Relaxed structures from a DFT study of these cases:
- an O vacancy with added H near the interface of amorphous HfO2 on amorphous InGa3Zn2O8
- an O vacancy near the interface of amorphous HfO2 on amorphous InGa3Zn2O8

They can include metastable forms and reference structures, such as a clean host or a free molecule. Learned potentials proposed many of the starting structures, and made any amorphous part.

A periodic cell (Ga30HHf40In10O159Zn20, charge +3), relaxed in r2SCAN:
260
Lattice="11 0 0 0 11 0 0 0 25.96" pbc="T T T"
O 6.295 8.368 -0.002
Ga 0.835 4.8 0.264
O 0.614 1.309 0.375
Ga 1.819 9.322 0.564
O 4.513 5.711 0.718
O 4.285 10.964 0.653
O 0.57 7.992 0.794
O 3.467 8.441 0.911
Zn 4.769 1.867 0.995
O 10.263 5.799 0.971
In 9.696 2.426 1.093
O 7.69 9.944 1.321
Zn 7.269 0.835 1.723
O 1.845 5.499 1.708
O 7.188 5.862 1.714
Zn 7.095 7.963 1.795
In 9.79 9.817 1.831
O 1.037 10.348 1.922
Ga 1.41 1.298 2.115
O 6.229 2.598 2.141
Zn 5.757 4.552 2.135
Ga 4.518 9.761 2.099
O 3.166 2.022 2.167
O 0.603 3.056 2.348
Ga 0.524 6.775 2.288
O 9.072 7.789 2.304
O 9.334 0.851 2.453
Ga 8.907 5.585 2.533
In 3.481 6.76 2.484
O 8.884 3.704 2.56
Zn 2.677 3.831 2.722
O 5.254 8.07 2.854
O 5.785 0.046 2.991
O 1.724 7.862 3.163
O 4.277 4.897 3.385
O 3.359 10.171 3.471
Zn 7.564 2.829 3.645
O 10.601 5.8 3.573
Zn 4.079 1.012 3.695
Ga 1.521 9.673 3.72
Ga 0.217 4.083 3.872
O 1.202 0.775 4.029
O 10.335 9.652 3.987
O 8.177 6.071 4.269
In 10.118 0.818 4.475
In 9.094 7.952 4.47
Ga 6.78 10.659 4.471
O 1.941 4.274 4.585
Ga 5.501 7.875 4.705
O 7.141 8.893 4.68
O 8.052 1.006 4.905
O 3.521 6.901 4.858
O 10.302 2.975 5.017
O 6.633 3.569 5.108
O 3.731 2.009 5.242
Ga 3.518 5.052 5.183
Ga 7.247 5.201 5.546
O 1.677 9.351 5.585
O 5.929 6.445 5.74
O 5.937 0.265 5.992
In 1.954 1.267 5.98
Ga 2.817 8.051 6.086
Zn 5.104 2.902 6.187
O 4.632 8.699 6.341
O 9.768 7.922 6.438
O 10.88 0.346 6.494
Zn 0.049 9.338 6.625
Ga 7.53 1.157 6.745
Ga 10.523 3.417 6.778
O 4.136 4.548 6.874
Ga 4.8 10.389 7.099
O 1.108 2.64 7.332
O 7.97 5.233 7.276
O 10.584 5.157 7.298
O 3.112 0.07 7.366
Zn 5.718 7.258 7.428
O 9.155 2.334 7.524
O 6.378 2.356 7.58
Ga 9.191 6.629 7.602
O 2.146 7.419 7.677
O 8.389 10.805 7.774
Ga 10.042 0.662 8.144
Zn 1.014 5.909 8.209
O 7.458 7.665 8.281
In 7.8 3.627 8.642
O 0.486 9.863 8.598
O 5.833 10.394 8.626
Ga 4.293 4.688 8.803
Ga 7.536 9.458 8.835
Ga 2.274 10.384 8.854
Zn 1.846 2.665 9.025
O 4.683 6.647 8.964
Zn 5.612 1.475 9.168
O 3.882 2.892 9.156
O 10.295 6.969 9.169
Ga 2.937 7.419 9.404
O 3.545 9.202 9.501
O 2.466 5.489 9.555
O 6.152 4.578 9.761
O 2.119 0.806 9.973
O 10.168 1.094 9.96
O 7.336 1.988 10.017
Ga 10.82 8.755 9.955
O 9.037 9.427 10.079
In 6.49 6.663 10.21
O 8.953 4.244 10.386
Ga 9.679 5.928 10.63
O 1.435 7.862 10.564
O 6.54 8.896 10.551
Ga 4.939 9.901 10.604
O 1.274 3.197 10.789
O 5.024 0.719 10.853
Ga 8.577 0.977 10.875
In 3.502 2.091 11.145
Zn 0.69 0.528 11.187
O 8.321 6.95 11.213
Ga 1.973 4.914 11.347
Zn 7.18 3.519 11.418
O 0.117 5.394 11.64
O 3.625 4.112 11.727
Ga 8.11 8.85 11.662
O 0.185 9.666 11.766
In 10.436 3.239 11.983
O 5.486 6.49 12.036
O 8.534 2.293 12.307
O 4.472 9.265 12.29
O 8.29 10.796 12.284
Ga 1.171 8.115 12.44
Ga 4.95 4.907 12.644
O 2.927 1.096 12.846
O 2.176 6.405 12.819
O 0.09 1.32 12.894
O 6.071 3.465 13.134
Zn 5.772 8.07 13.145
Zn 10.141 10.513 13.235
O 10.618 7.49 13.343
O 1.247 3.765 13.445
O 7.647 8.43 13.377
Zn 3.442 10.291 13.399
O 9.617 4.431 13.652
Hf 0.25 5.601 13.82
Hf 7.604 1.32 13.864
Hf 1.724 2.007 14.119
O 2.067 8.645 14.085
O 4.313 5.239 14.404
Zn 9.021 7.673 14.486
Hf 3.159 6.929 14.669
O 4.915 8.053 14.914
O 10.931 10.343 14.994
O 8.325 10.916 14.969
O 5.928 1.628 15.141
O 8.759 2.36 15.117
O 2.923 10.831 15.16
Hf 5.242 3.683 15.266
O 1.641 5.738 15.34
O 3.176 2.7 15.574
Hf 8.912 4.331 15.616
O 6.951 4.845 15.602
O 10.044 6.043 15.576
O 0.646 1.744 15.832
Hf 1.377 9.426 15.985
Hf 9.805 0.793 16.081
H 6.143 1.369 16.109
O 7.985 7.843 16.124
Hf 6.114 8.474 16.506
O 2.616 7.723 16.581
Hf 3.898 0.382 16.776
O 10.943 8.123 16.795
O 10.89 4.022 16.872
Hf 0.615 6.189 17.055
Hf 1.703 2.988 17.176
O 5.245 3.863 17.222
O 4.633 9.592 17.443
O 9.886 10.358 17.548
O 5.718 1.022 17.587
O 8.403 4.249 17.604
O 5.405 7.013 17.571
O 2.194 10.502 17.599
O 9.374 1.802 17.83
Hf 9.032 8.455 17.809
Hf 6.772 5.4 17.899
O 2.064 4.819 18.006
O 7.235 9.537 17.98
O 3.272 1.876 18.078
Hf 3.529 7.945 18.465
O 0.81 1.876 18.688
O 8.091 6.772 18.669
Hf 10 3.603 18.808
O 10.651 5.702 18.826
Hf 5.137 2.723 18.922
O 1.57 7.489 18.98
Hf 10.009 0.472 19.234
Hf 6.431 10.934 19.342
Hf 2.493 0.52 19.534
O 6.028 4.59 19.54
O 10.028 8.312 19.572
O 3.761 6.348 19.658
O 6.858 1.982 19.773
O 4.534 0.843 19.992
Hf 1.684 5.575 19.951
O 3.227 9.402 19.952
O 8.733 4.457 20.142
O 0.689 10.651 20.067
O 8.345 10.744 20.127
O 0.588 3.921 20.349
Hf 9.363 6.399 20.425
O 9.698 2.086 20.488
O 4.062 3.369 20.505
Hf 0.804 8.676 20.585
O 6.103 9.727 20.962
O 2.208 1.615 21.221
Hf 7.576 3.21 21.285
Hf 4.673 5.259 21.261
O 0.329 6.705 21.264
O 8.007 7.63 21.31
Hf 0.383 2.354 21.599
O 2.588 5.536 21.756
Hf 8.098 9.56 21.849
Hf 4.3 8.998 21.874
O 10.261 9.423 21.943
O 6.585 4.842 22.02
O 5.237 7.142 21.991
Hf 4.125 2.001 22.118
O 2.249 8.367 22.086
O 9.073 5.614 22.398
O 6.152 2.101 22.472
O 4.102 10.923 22.501
Hf 7.213 6.616 22.949
O 8.637 2.816 22.959
O 4.193 3.966 22.956
Hf 1.594 6.694 23.125
O 0.359 0.938 23.249
O 0.41 3.517 23.162
O 7.23 8.641 23.513
O 8.672 10.715 23.489
Hf 10.662 10.123 23.783
Hf 9.57 4.412 23.946
O 3.134 1.685 24.045
O 0.296 8.158 23.954
O 4.269 8.886 23.987
Hf 7.061 2.162 24.407
O 3.09 6.35 24.405
O 0.289 5.76 24.548
O 5.791 5.947 24.465
O 6.033 0.262 24.628
Hf 3.888 10.816 24.57
Hf 1.222 2.179 24.682
O 8.522 6.415 24.688
Hf 4.113 4.47 24.87
O 1.887 10.237 24.937
O 7.985 3.858 25.135
Hf 7.484 9.956 25.168
O 5.386 2.958 25.393
Hf 10.179 7.33 25.428
Hf 4.64 7.441 25.37
O 10.634 3.47 25.537
O 2.296 3.803 25.5
O 9.604 9.384 25.516
Zn 7.167 5.448 25.83
O 8.161 1.206 25.855

A periodic cell (Ga30HHf40In10O159Zn20, net moment 1 μB), relaxed in r2SCAN:
260
Lattice="11 0 0 0 11 0 0 0 25.96" pbc="T T T"
Ga 0.875 4.846 0.202
O 0.638 1.327 0.359
Ga 1.828 9.348 0.55
O 4.286 10.984 0.648
O 4.522 5.739 0.711
O 0.59 8.008 0.785
O 10.284 5.826 0.94
O 3.47 8.458 0.902
Zn 4.776 1.883 0.997
In 9.736 2.44 1.093
O 7.7 9.958 1.325
Zn 7.293 0.853 1.733
O 1.845 5.498 1.686
O 7.184 5.869 1.711
Zn 7.088 7.972 1.799
In 9.788 9.817 1.842
O 1.032 10.352 1.92
Ga 1.402 1.288 2.122
O 6.234 2.61 2.132
Zn 5.739 4.562 2.11
Ga 4.509 9.772 2.093
O 3.158 2.02 2.166
Ga 0.516 6.769 2.271
O 9.056 7.777 2.324
O 0.585 3.03 2.371
O 9.34 0.862 2.466
O 8.885 3.719 2.544
Ga 8.897 5.601 2.538
In 3.475 6.76 2.471
Zn 2.644 3.83 2.7
O 5.238 8.072 2.853
O 5.769 0.051 2.979
O 1.712 7.858 3.15
O 4.253 4.889 3.366
O 3.34 10.165 3.465
Zn 7.57 2.838 3.643
O 10.595 5.788 3.556
Zn 4.053 1.006 3.706
Ga 1.502 9.665 3.73
Ga 0.175 4.061 3.889
O 1.181 0.757 4.047
O 10.316 9.639 3.986
O 8.174 6.043 4.291
In 10.092 0.796 4.507
In 9.068 7.942 4.495
Ga 6.749 10.648 4.469
O 1.91 4.253 4.559
Ga 5.464 7.873 4.711
O 7.111 8.881 4.675
O 8.02 0.983 4.927
O 3.471 6.876 4.86
O 10.229 2.965 5.027
O 6.6 3.551 5.095
Ga 3.483 5.027 5.164
O 3.695 1.985 5.257
Ga 7.217 5.177 5.561
O 1.623 9.317 5.589
O 5.896 6.428 5.723
O 5.879 0.232 5.983
In 1.911 1.266 6.012
Ga 2.753 8.009 6.101
Zn 5.079 2.884 6.185
O 4.569 8.677 6.331
O 10.827 0.337 6.547
O 9.724 7.904 6.467
Zn 0.008 9.324 6.663
Ga 7.475 1.106 6.769
Ga 10.427 3.393 6.802
O 4.09 4.52 6.848
Ga 4.734 10.366 7.101
O 1.06 2.683 7.308
O 7.914 5.171 7.297
O 10.512 5.152 7.263
O 3.035 0.029 7.391
Zn 5.634 7.219 7.421
O 6.322 2.305 7.592
O 9.095 2.305 7.596
Ga 9.109 6.599 7.616
O 2.027 7.414 7.686
O 8.324 10.754 7.802
Ga 9.956 0.612 8.221
Zn 0.926 5.861 8.229
O 7.393 7.625 8.247
O 5.773 10.362 8.61
In 7.687 3.587 8.715
O 0.367 9.838 8.656
Ga 4.211 4.643 8.778
Ga 7.44 9.404 8.849
O 4.545 6.637 8.914
Ga 2.184 10.344 8.881
Zn 1.743 2.652 9.026
O 3.761 2.843 9.133
Zn 5.499 1.457 9.166
O 10.183 6.886 9.216
Ga 2.832 7.382 9.417
O 3.443 9.165 9.543
O 5.997 4.58 9.633
O 2.348 5.455 9.573
O 1.96 0.769 9.986
Ga 10.694 8.68 9.989
O 9.947 1.018 10.073
O 7.176 2.015 10.12
O 8.923 9.353 10.143
In 6.362 6.605 10.17
O 8.818 4.142 10.532
O 6.406 8.79 10.504
O 1.321 7.84 10.58
Ga 9.553 5.849 10.685
Ga 4.842 9.84 10.66
O 4.865 0.657 10.784
O 1.135 3.142 10.786
Ga 8.321 0.872 10.979
In 3.371 2.011 11.142
Zn 0.521 0.45 11.181
O 8.173 6.863 11.222
Ga 1.85 4.842 11.371
Zn 7.203 3.388 11.644
O 3.524 4.043 11.67
O 10.987 5.314 11.688
Ga 7.938 8.775 11.691
O 0.074 9.612 11.843
In 10.309 3.084 12.013
O 5.276 6.528 11.955
O 7.651 10.664 12.205
O 4.419 9.261 12.355
O 8.423 2.027 12.504
Ga 1.121 8.049 12.466
Ga 4.795 4.932 12.556
O 2.092 6.35 12.796
O 2.987 1.031 12.928
O 0.136 1.281 12.932
O 6.003 3.639 13.128
Zn 5.679 8.017 13.168
O 1.314 3.752 13.405
O 10.578 7.418 13.402
O 7.571 8.286 13.415
Zn 10.383 10.389 13.454
Zn 3.421 10.22 13.582
O 9.661 4.179 13.759
Hf 0.201 5.509 13.839
Hf 7.46 0.764 14.025
O 2.071 8.643 14.048
Hf 1.765 2.011 14.115
O 4.235 5.262 14.351
Zn 8.953 7.546 14.531
Hf 3.119 6.948 14.663
O 8.866 10.663 14.709
O 4.877 7.956 14.944
H 5.763 1.92 15.034
O 0.296 10.552 15.135
Hf 5.314 3.838 15.191
O 6.058 10.66 15.176
O 8.48 2.116 15.305
O 1.603 5.719 15.326
O 3.031 10.769 15.416
O 3.347 2.662 15.492
O 7.033 4.924 15.566
O 9.969 5.932 15.573
Hf 8.886 4.142 15.689
O 0.693 1.939 15.837
Hf 9.959 0.849 16.09
O 7.952 7.897 16.158
Hf 1.509 9.419 16.175
Hf 4.585 0.693 16.306
Hf 6.14 8.827 16.345
O 2.669 7.678 16.583
O 10.914 8.074 16.767
O 10.928 4.038 16.946
Hf 0.568 6.146 17.02
Hf 1.865 2.971 17.202
O 5.27 3.996 17.168
O 4.712 9.858 17.474
O 9.959 10.406 17.529
O 5.464 7.277 17.577
O 6.004 1.216 17.675
O 8.397 4.317 17.657
Hf 6.775 5.62 17.818
Hf 9.054 8.507 17.793
O 3.482 1.79 17.907
O 9.548 1.855 17.86
O 2.074 10.116 17.909
O 2.12 4.838 17.983
O 7.329 9.654 17.972
Hf 3.63 8.115 18.406
O 1.041 1.816 18.642
O 8.173 6.84 18.695
Hf 10.044 3.663 18.837
Hf 5.278 2.829 18.867
O 10.717 5.765 18.862
O 1.655 7.571 19.032
Hf 10.139 0.475 19.249
Hf 6.532 0.04 19.328
Hf 2.693 0.475 19.375
O 6.074 4.773 19.458
O 3.821 6.445 19.622
O 10.085 8.418 19.572
O 6.971 2.122 19.833
Hf 1.773 5.661 19.898
O 4.677 0.953 20.01
O 3.436 9.465 20.017
O 8.441 10.832 20.147
O 8.823 4.519 20.195
O 0.799 10.769 20.198
O 0.711 3.945 20.299
O 4.165 3.446 20.446
Hf 9.431 6.47 20.436
O 9.859 2.118 20.462
Hf 0.876 8.758 20.551
O 6.204 9.797 20.974
O 2.371 1.617 21.141
Hf 4.729 5.34 21.176
Hf 7.654 3.289 21.332
O 0.38 6.77 21.271
O 8.071 7.683 21.332
Hf 0.567 2.351 21.522
O 2.656 5.6 21.72
Hf 8.152 9.623 21.846
Hf 4.403 9.058 21.858
Hf 4.211 2.031 22.042
O 6.623 4.904 21.992
O 5.31 7.193 21.99
O 10.298 9.463 21.959
O 2.308 8.434 22.079
O 9.111 5.65 22.422
O 6.232 2.152 22.505
O 4.222 10.971 22.514
O 4.238 3.995 22.908
Hf 7.249 6.664 22.949
O 8.708 2.818 22.98
O 0.472 3.505 23.124
Hf 1.65 6.764 23.074
O 0.44 0.95 23.216
O 7.253 8.694 23.51
O 8.709 10.762 23.508
Hf 10.708 10.165 23.776
Hf 9.641 4.412 23.917
O 3.174 1.717 24.018
O 0.352 8.202 23.955
O 4.293 8.922 24.002
Hf 7.104 2.192 24.42
O 3.125 6.373 24.383
O 0.33 5.791 24.503
O 5.818 5.971 24.459
Hf 3.925 10.857 24.556
O 6.073 0.296 24.666
Hf 1.268 2.194 24.657
O 8.533 6.49 24.697
Hf 4.152 4.49 24.809
O 1.914 10.277 24.933
O 8.03 3.906 25.109
Hf 7.516 9.973 25.168
O 5.42 2.992 25.393
Hf 10.215 7.357 25.398
Hf 4.654 7.462 25.364
O 10.682 3.494 25.526
O 2.336 3.831 25.466
O 9.63 9.404 25.518
Zn 7.205 5.482 25.82
O 8.209 1.243 25.875
O 6.316 8.382 25.956

A periodic cell (Ga30HHf40In10O159Zn20, charge +1), relaxed in r2SCAN:
260
Lattice="11 0 0 0 11 0 0 0 25.96" pbc="T T T"
O 6.248 8.432 0.013
Ga 0.844 4.846 0.177
O 0.631 1.347 0.367
Ga 1.798 9.368 0.557
O 4.287 10.99 0.648
O 4.5 5.739 0.726
O 10.27 5.838 0.928
O 0.476 8.1 0.852
O 3.426 8.463 0.918
Zn 4.781 1.89 0.981
In 9.742 2.444 1.086
O 7.705 9.978 1.302
Zn 7.295 0.864 1.711
O 1.824 5.518 1.657
O 7.171 5.858 1.692
Zn 7.068 7.976 1.775
In 9.792 9.799 1.827
O 1.053 10.387 1.943
Ga 1.409 1.302 2.128
O 6.225 2.623 2.126
Zn 5.711 4.575 2.081
Ga 4.504 9.778 2.095
O 3.163 2.035 2.168
Ga 0.509 6.779 2.266
O 9.001 7.774 2.341
O 0.588 3.041 2.374
O 9.343 0.86 2.457
O 8.891 3.728 2.541
Ga 8.88 5.618 2.533
In 3.464 6.765 2.481
Zn 2.628 3.849 2.691
O 5.228 8.076 2.863
O 5.777 0.061 2.981
O 1.712 7.857 3.158
O 4.243 4.894 3.371
O 10.583 5.801 3.547
O 3.35 10.176 3.48
Zn 7.551 2.877 3.623
Zn 4.06 1.022 3.705
Ga 1.513 9.667 3.735
Ga 0.163 4.074 3.887
O 10.313 9.634 3.976
O 1.181 0.766 4.068
O 8.164 6.038 4.294
In 10.093 0.795 4.496
In 9.056 7.942 4.498
Ga 6.747 10.649 4.472
O 1.899 4.277 4.557
Ga 5.459 7.865 4.723
O 7.101 8.883 4.694
O 8.033 0.963 4.94
O 3.483 6.884 4.873
O 10.238 2.97 5.034
O 6.607 3.543 5.109
Ga 3.477 5.03 5.17
O 3.692 1.992 5.265
Ga 7.22 5.174 5.571
O 1.633 9.313 5.595
O 5.906 6.428 5.745
O 5.88 0.241 5.985
In 1.918 1.248 6.02
Ga 2.766 8.011 6.122
Zn 5.078 2.883 6.201
O 4.581 8.674 6.349
O 10.831 0.319 6.545
O 9.744 7.888 6.459
Zn 0.021 9.308 6.675
Ga 7.483 1.102 6.773
Ga 10.443 3.394 6.808
O 4.087 4.523 6.853
Ga 4.755 10.362 7.112
O 1.056 2.645 7.324
O 10.543 5.139 7.309
O 7.954 5.163 7.289
O 3.052 0.019 7.392
Zn 5.67 7.219 7.447
O 6.336 2.305 7.597
O 9.103 2.304 7.59
Ga 9.126 6.604 7.631
O 2.047 7.407 7.704
O 8.336 10.753 7.808
Ga 9.968 0.616 8.207
O 7.432 7.623 8.243
Zn 0.942 5.861 8.287
O 5.801 10.358 8.613
In 7.702 3.596 8.719
O 0.401 9.821 8.658
Ga 4.224 4.661 8.79
O 4.567 6.658 8.934
Ga 7.466 9.392 8.857
Ga 2.207 10.348 8.893
Zn 1.772 2.668 9.03
O 3.785 2.86 9.14
Zn 5.528 1.469 9.181
O 10.208 6.896 9.227
Ga 2.853 7.387 9.437
O 6.017 4.608 9.595
O 2.389 5.455 9.607
O 3.461 9.172 9.56
O 1.981 0.785 9.973
O 9.979 1.006 10.045
Ga 10.731 8.691 10.017
O 7.195 2.045 10.132
In 6.338 6.597 10.248
O 8.952 9.344 10.15
O 8.846 4.16 10.513
O 6.424 8.781 10.5
O 1.35 7.826 10.602
Ga 9.575 5.864 10.699
Ga 4.87 9.841 10.672
O 4.875 0.659 10.777
O 1.184 3.156 10.791
Ga 8.359 0.895 10.96
Zn 0.557 0.464 11.183
In 3.397 2.028 11.151
O 8.181 6.863 11.23
Ga 1.91 4.833 11.439
Zn 7.271 3.429 11.682
O 3.602 4.04 11.721
O 0.005 5.32 11.699
Ga 7.949 8.784 11.696
O 0.126 9.611 11.845
In 10.356 3.112 12.038
O 5.266 6.526 12.036
O 7.66 10.684 12.167
O 4.469 9.263 12.37
O 8.491 2.037 12.476
Ga 1.168 8.034 12.497
Ga 4.852 4.911 12.691
O 2.13 6.331 12.831
O 2.952 1.006 12.898
O 0.14 1.282 12.915
O 6.168 3.739 13.193
Zn 5.694 8.021 13.251
O 1.323 3.767 13.363
O 10.6 7.434 13.412
O 7.598 8.297 13.421
Zn 10.399 10.389 13.445
Zn 3.435 10.213 13.564
O 9.689 4.183 13.805
Hf 0.207 5.529 13.857
Hf 7.464 0.805 13.979
Hf 1.773 2.028 14.096
O 2.125 8.59 14.093
H 5.55 1.851 14.54
O 4.303 5.191 14.473
Zn 8.939 7.522 14.55
Hf 3.192 6.864 14.733
O 8.879 10.682 14.672
O 4.905 7.989 15.044
O 0.332 10.541 15.125
O 6.117 10.69 15.175
O 8.467 2.131 15.279
O 1.602 5.674 15.346
Hf 5.455 3.752 15.393
O 3.065 10.761 15.389
O 3.274 2.646 15.502
O 9.963 5.963 15.592
O 7.093 4.933 15.68
O 0.642 1.978 15.779
Hf 8.956 4.121 15.76
Hf 9.962 0.836 16.059
Hf 1.558 9.382 16.12
Hf 4.602 0.813 16.167
O 7.904 7.896 16.189
Hf 6.194 8.966 16.414
O 2.671 7.597 16.622
O 10.953 8.075 16.771
O 5.886 2.217 16.871
O 10.885 4.044 16.955
Hf 0.588 6.141 17.044
Hf 1.846 2.966 17.17
O 5.047 4.538 17.232
O 10.037 10.391 17.494
O 5.071 10.419 17.638
O 8.387 4.367 17.729
O 5.457 7.532 17.727
O 9.53 1.85 17.827
Hf 6.773 5.718 17.793
Hf 9.106 8.5 17.786
O 3.491 1.853 17.897
O 2.273 9.991 17.865
O 2.072 4.818 18.007
O 7.462 9.738 17.961
Hf 3.565 8.039 18.491
O 1.056 1.726 18.558
Hf 5.229 3.02 18.715
O 8.181 6.889 18.729
Hf 10.014 3.663 18.856
O 10.697 5.758 18.89
O 1.613 7.537 19.081
Hf 10.109 0.451 19.213
Hf 2.723 0.456 19.283
Hf 6.439 10.979 19.354
O 6.18 4.755 19.486
O 6.893 2.101 19.578
O 3.784 6.373 19.626
O 10.07 8.438 19.591
O 4.675 0.971 19.942
Hf 1.732 5.617 19.933
O 3.503 9.434 20.019
O 0.806 10.736 20.126
O 8.408 10.86 20.167
O 0.717 3.888 20.286
O 8.863 4.512 20.294
O 9.877 2.092 20.407
O 4.166 3.48 20.411
Hf 9.406 6.489 20.468
Hf 0.84 8.759 20.586
O 6.193 9.808 20.949
O 2.374 1.576 21.082
Hf 7.509 3.292 21.193
Hf 4.705 5.333 21.217
O 0.351 6.754 21.305
O 8.048 7.712 21.349
Hf 0.567 2.278 21.486
O 2.635 5.598 21.751
Hf 8.154 9.654 21.842
Hf 4.384 9.054 21.882
Hf 4.185 2.027 21.985
O 6.609 4.914 22.012
O 5.28 7.2 21.988
O 10.299 9.465 21.978
O 2.301 8.44 22.078
O 6.206 2.124 22.411
O 9.092 5.754 22.515
O 4.231 10.978 22.504
O 8.648 2.833 22.831
O 4.227 3.98 22.898
Hf 7.219 6.708 22.978
O 0.477 3.465 23.081
Hf 1.63 6.773 23.091
O 0.436 0.939 23.206
O 7.144 8.765 23.47
O 8.7 10.778 23.508
Hf 9.664 4.33 23.791
Hf 10.706 10.167 23.802
O 3.163 1.722 23.994
O 0.371 8.22 23.992
O 4.237 8.93 24.021
Hf 7.097 2.216 24.355
O 3.093 6.366 24.404
O 0.286 5.788 24.48
O 5.774 5.985 24.466
Hf 3.927 10.876 24.552
O 6.067 0.329 24.654
Hf 1.267 2.183 24.65
Hf 4.138 4.492 24.8
O 8.407 6.73 24.776
O 8.018 3.968 24.969
O 1.895 10.315 24.95
Hf 7.495 9.977 25.148
O 5.425 3.004 25.372
Hf 10.184 7.352 25.391
Hf 4.614 7.47 25.381
O 10.653 3.494 25.488
O 2.316 3.832 25.453
O 9.613 9.435 25.507
Zn 7.219 5.497 25.793
O 8.188 1.328 25.857
